Relaxed crystal structures

Nb6PdPt (Pm-3), relaxed in r2SCAN:
{"group": "Pm-3", "cell": {"a": 5.175}, "sites": [["Nb", "6f", 0.251, 0, 0.5], ["Pd", "1a", 0, 0, 0], ["Pt", "1b", 0.5, 0.5, 0.5]]}

CaNi3Cu2 (P6/mmm), relaxed in revTPSS:
{"group": "P6/mmm", "cell": {"a": 4.875, "c": 3.943}, "sites": [["Ca", "1a", 0, 0, 0], ["Ni", "3g", 0.5, 0, 0.5], ["Cu", "2c", "1/3", "2/3", 0]]}

BaAg4Ge2 (Cmmm), relaxed in r2SCAN:
{"group": "Cmmm", "cell": {"a": 4.588, "b": 14.181, "c": 4.623}, "sites": [["Ba", "2a", 0, 0, 0], ["Ag", "4i", 0, 0.3122, 0], ["Ag", "4j", 0, 0.1881, 0.5], ["Ge", "4j", 0, 0.4086, 0.5]]}

BaAg4Ge2 (R-3m), relaxed in r2SCAN:
{"group": "R-3m", "cell": {"a": 4.532, "c": 26.167}, "sites": [["Ba", "3a", 0, 0, 0], ["Ag", "6c", 0, 0, 0.4381], ["Ag", "6c", 0, 0, 0.1447], ["Ge", "6c", 0, 0, 0.2481]]}

YbZn2Sb2 (P-3m1), relaxed in r2SCAN:
{"group": "P-3m1", "cell": {"a": 4.469, "c": 7.226}, "sites": [["Yb", "1a", 0, 0, 0], ["Zn", "2d", "1/3", "2/3", 0.3619], ["Sb", "2d", "1/3", "2/3", 0.7448]]}

Pd2Te (Pnma), relaxed in r2SCAN:
{"group": "Pnma", "cell": {"a": 8.866, "b": 3.894, "c": 6.618}, "sites": [["Pd", "4c", 0.0753, 0.25, 0.1593], ["Pd", "4c", 0.3794, 0.25, 0.9913], ["Te", "4c", 0.1371, 0.25, 0.7638]]}

Pd2Te (Cmc21), relaxed in r2SCAN:
{"group": "Cmc2_1", "cell": {"a": 3.763, "b": 17.229, "c": 6.873}, "sites": [["Pd", "4a", 0, 0.0871, 0.374], ["Pd", "4a", 0, 0.1705, 0.7304], ["Pd", "4a", 0, 0.5348, 0.7043], ["Pd", "4a", 0, 0.675, 0.0664], ["Te", "4a", 0, 0.0588, -0.0037], ["Te", "4a", 0, 0.2988, -0.0411]]}
